Relaxed crystal structures

Na2TlAgF6 (R3), relaxed in r2SCAN:
{"group": "R3", "cell": {"a": 5.828, "c": 15.247}, "sites": [["Na", "3a", 0, 0, 0], ["Na", "3a", 0, 0, 0.4922], ["Tl", "3a", 0, 0, 0.7003], ["Ag", "3a", 0, 0, 0.2137], ["F", "9b", 0.0212, 0.7285, 0.604], ["F", "9b", 0.0277, 0.3444, 0.7641]]}

NaSnF3 (P63mc), relaxed in PBEsol:
{"group": "P6_3mc", "cell": {"a": 6.019, "c": 5.814}, "sites": [["Na", "2a", 0, 0, 0], ["Sn", "2b", "1/3", "2/3", 0.0451], ["F", "6c", 0.1707, 0.8293, 0.2511]]}

NaPbF3 (P63), relaxed in r2SCAN:
{"group": "P6_3", "cell": {"a": 5.924, "c": 5.401}, "sites": [["Na", "2a", 0, 0, 0.03], ["Pb", "2b", "1/3", "2/3", 0.0538], ["F", "6c", 0.2613, 0.3345, 0.7805]]}

NaPbF3 (P6322), relaxed in PBEsol:
{"group": "P6_322", "cell": {"a": 5.891, "c": 5.557}, "sites": [["Na", "2b", 0, 0, 0.25], ["Pb", "2c", "1/3", "2/3", 0.25], ["F", "6g", 0.6919, 0, 0]]}

NaPbF3 (R3c), relaxed in PBEsol:
{"group": "R3c", "cell": {"a": 6.104, "c": 15.069}, "sites": [["Na", "6a", 0, 0, 0], ["Pb", "6a", 0, 0, 0.2807], ["F", "18b", 0.0766, 0.374, 0.0584]]}

NaSnF3 (R3c), relaxed in r2SCAN:
{"group": "R3c", "cell": {"a": 6.306, "c": 15.196}, "sites": [["Na", "6a", 0, 0, 0], ["Sn", "6a", 0, 0, 0.2921], ["F", "18b", 0.1653, 0.3827, 0.0483]]}

NaSnF3 (R3c), relaxed in PBEsol:
{"group": "R3c", "cell": {"a": 6.234, "c": 14.962}, "sites": [["Na", "6a", 0, 0, 0], ["Sn", "6a", 0, 0, 0.2864], ["F", "18b", 0.1139, 0.387, 0.0467]]}

Na2PbSnF6 (R3), relaxed in r2SCAN:
{"group": "R3", "cell": {"a": 6.196, "c": 14.31}, "sites": [["Na", "3a", 0, 0, 0], ["Na", "3a", 0, 0, 0.4993], ["Sn", "3a", 0, 0, 0.2749], ["Pb", "3a", 0, 0, 0.7753], ["F", "9b", 0.1039, 0.3948, 0.0435], ["F", "9b", 0.6251, 0.8963, 0.5533]]}

Na2PbSnF6 (R3), relaxed in PBEsol:
{"group": "R3", "cell": {"a": 6.155, "c": 14.714}, "sites": [["Na", "3a", 0, 0, 0], ["Na", "3a", 0, 0, 0.5014], ["Sn", "3a", 0, 0, 0.2803], ["Pb", "3a", 0, 0, 0.7798], ["F", "9b", 0.0907, 0.3915, 0.0483], ["F", "9b", 0.6246, 0.9129, 0.5556]]}
